Relaxed crystal structures

Ga2SnTe (I-42d), relaxed in LDA:
{"group": "I-42d", "cell": {"a": 6.103, "c": 12.284}, "sites": [["Ga", "8d", 0.2331, 0.25, 0.125], ["Sn", "4a", 0, 0, 0], ["Te", "4b", 0, 0, 0.5]]}

PbGa2Te4 (Cccm), relaxed in r2SCAN+rVV10:
{"group": "Cccm", "cell": {"a": 6.729, "b": 11.49, "c": 11.504}, "sites": [["Pb", "4a", 0, 0, 0.25], ["Ga", "8l", 0.0012, 0.2589, 0], ["Te", "8k", 0.25, 0.25, 0.177], ["Te", "8l", 0.2365, 0.9263, 0]]}
